Relaxed crystal structures

SrHg2 (P6/mmm), relaxed in r2SCAN:
{"group": "P6/mmm", "cell": {"a": 5.035, "c": 3.912}, "sites": [["Sr", "1a", 0, 0, 0], ["Hg", "2d", "1/3", "2/3", 0.5]]}

BaSrHg4 (Immm), relaxed in r2SCAN:
{"group": "Immm", "cell": {"a": 5.054, "b": 8.205, "c": 8.846}, "sites": [["Ba", "2a", 0, 0, 0], ["Sr", "2d", 0.5, 0, 0.5], ["Hg", "8l", 0, 0.2425, 0.3335]]}

BaSrHg4 (P6/mmm), relaxed in r2SCAN:
{"group": "P6/mmm", "cell": {"a": 5.092, "c": 8.171}, "sites": [["Ba", "1a", 0, 0, 0], ["Sr", "1b", 0, 0, 0.5], ["Hg", "4h", "1/3", "2/3", 0.2711]]}

SrCaHg4 (P6/mmm), relaxed in r2SCAN:
{"group": "P6/mmm", "cell": {"a": 4.965, "c": 7.579}, "sites": [["Ca", "1a", 0, 0, 0], ["Sr", "1b", 0, 0, 0.5], ["Hg", "4h", "1/3", "2/3", 0.2277]]}
